Relaxed structures: Mo0.5W0.5S2 on MoSSe

In the stack, the two sheets are strained by up to about 3% to share a cell.

The stack (Mo41S83Se27W14), relaxed in r2SCAN+rVV10:
165
Lattice="16.8178 0 0 -8.4086 14.5639 0 0 0 23.8352" pbc="T T F"
S 1.869 0 6.998
S 7.475 0 6.999
S 13.08 0 6.998
S -0.934 1.618 6.998
S 4.672 1.618 6.999
S 10.277 1.618 6.999
S 1.869 3.236 6.998
S 7.475 3.236 6.999
S 13.081 3.236 6.998
S -0.934 4.855 6.998
S 4.672 4.855 6.999
S 10.278 4.855 6.999
S -3.737 6.473 6.999
S 1.869 6.473 6.999
S 7.475 6.473 6.999
S -0.934 8.091 6.999
S 4.672 8.091 6.999
S 10.278 8.091 6.999
S -3.737 9.709 6.999
S 1.869 9.709 6.999
S 7.475 9.709 6.999
S -6.54 11.327 6.999
S -0.934 11.327 6.999
S 4.672 11.327 6.999
S -3.737 12.946 6.999
S 1.869 12.946 6.999
S 7.475 12.946 6.998
Mo 0 -0.001 8.52
Mo 5.606 -0.001 8.522
Mo 11.211 0.001 8.522
Mo 2.803 1.617 8.521
Mo 8.409 1.618 8.523
Mo 14.014 1.619 8.52
Mo 0.001 3.236 8.52
Mo 5.606 3.236 8.523
Mo 11.212 3.237 8.522
Mo -2.802 4.856 8.521
Mo 2.804 4.854 8.522
Mo 8.409 4.855 8.523
Mo 0.001 6.473 8.522
Mo 5.606 6.473 8.523
Mo 11.212 6.473 8.523
Mo -2.802 8.091 8.522
Mo 2.804 8.091 8.523
Mo 8.409 8.091 8.523
Mo -5.606 9.709 8.523
Mo 0.001 9.71 8.523
Mo 5.606 9.709 8.523
Mo -2.803 11.327 8.523
Mo 2.803 11.328 8.523
Mo 8.408 11.327 8.522
Mo -5.606 12.945 8.522
Mo 0 12.946 8.523
Mo 5.605 12.946 8.521
Se 7.474 -0.001 10.219
Se 13.078 0.002 10.214
Se -0.935 1.619 10.211
Se 4.672 1.615 10.217
Se 10.277 1.62 10.218
Se 1.871 3.234 10.213
Se 7.475 3.236 10.219
Se 13.081 3.24 10.214
Se -0.931 4.856 10.214
Se 4.673 4.853 10.218
Se 10.278 4.857 10.219
Se -3.735 6.475 10.217
Se 1.872 6.472 10.217
Se 7.475 6.473 10.22
Se -0.932 8.092 10.218
Se 4.672 8.091 10.219
Se 10.277 8.092 10.219
Se -3.737 9.709 10.219
Se 1.869 9.71 10.219
Se 7.472 9.709 10.219
Se -0.934 11.327 10.22
Se 4.669 11.328 10.218
Se 10.276 11.326 10.217
Se -3.738 12.943 10.218
Se 1.867 12.947 10.219
Se 7.471 12.945 10.214
Se -6.541 14.561 10.214
S 2.115 0.52 13.722
S 10.518 0.514 13.716
S -0.893 1.556 13.723
S 7.521 1.558 13.716
S 4.512 2.601 13.717
S 12.925 2.595 13.722
S 1.511 3.641 13.723
S 9.916 3.636 13.715
S -1.498 4.676 13.72
S 6.919 4.678 13.716
S 3.911 5.72 13.716
S 12.323 5.717 13.718
S 0.91 6.759 13.719
S 9.316 6.757 13.714
S -2.099 7.798 13.716
S 6.319 7.8 13.716
S -5.092 8.839 13.716
S 3.311 8.838 13.715
S 0.312 9.88 13.716
S 8.719 9.879 13.715
S -2.696 10.921 13.714
S 5.721 10.919 13.718
S -5.692 11.961 13.719
S 2.711 11.956 13.715
S -0.287 13.001 13.715
S 8.12 13 13.72
S -3.296 14.042 13.716
S 5.12 14.038 13.721
Mo 0.305 0.169 15.278
W 8.725 0.171 15.275
Mo 5.71 1.21 15.275
W 14.131 1.21 15.278
Mo 11.115 2.249 15.276
W 2.719 2.253 15.277
Mo -0.297 3.29 15.278
W 8.124 3.292 15.275
Mo 5.109 4.331 15.276
W 13.529 4.332 15.276
W 2.118 5.374 15.276
Mo 10.515 5.37 15.275
Mo -0.898 6.411 15.276
W 7.524 6.413 15.275
W -3.889 7.453 15.275
Mo 4.509 7.451 15.275
W 1.517 8.493 15.275
Mo 9.915 8.491 15.275
Mo -1.498 9.532 15.274
W 6.924 9.534 15.275
W -4.488 10.574 15.275
Mo 3.909 10.571 15.275
W 0.917 11.614 15.274
Mo 9.315 11.612 15.276
Mo -2.098 12.653 15.274
W 6.324 12.654 15.276
W -5.089 13.696 15.276
Mo 3.308 13.692 15.275
S 2.115 0.518 16.833
S 10.518 0.517 16.834
S -0.894 1.556 16.835
S 7.52 1.557 16.833
S 4.512 2.596 16.835
S 12.926 2.598 16.833
S 1.514 3.638 16.833
S 9.918 3.637 16.835
S -1.495 4.678 16.835
S 6.919 4.679 16.832
S 3.911 5.718 16.835
S 12.326 5.718 16.833
S 0.913 6.759 16.832
S 9.317 6.758 16.834
S -2.095 7.799 16.834
S 6.319 7.8 16.832
S -5.093 8.839 16.833
S 3.31 8.838 16.834
S 0.313 9.88 16.832
S 8.716 9.879 16.834
S -2.695 10.92 16.834
S 5.719 10.92 16.833
S -5.694 11.961 16.833
S 2.71 11.96 16.834
S -0.288 13 16.832
S 8.116 13 16.835
S -3.296 14.04 16.834
S 5.118 14.041 16.833
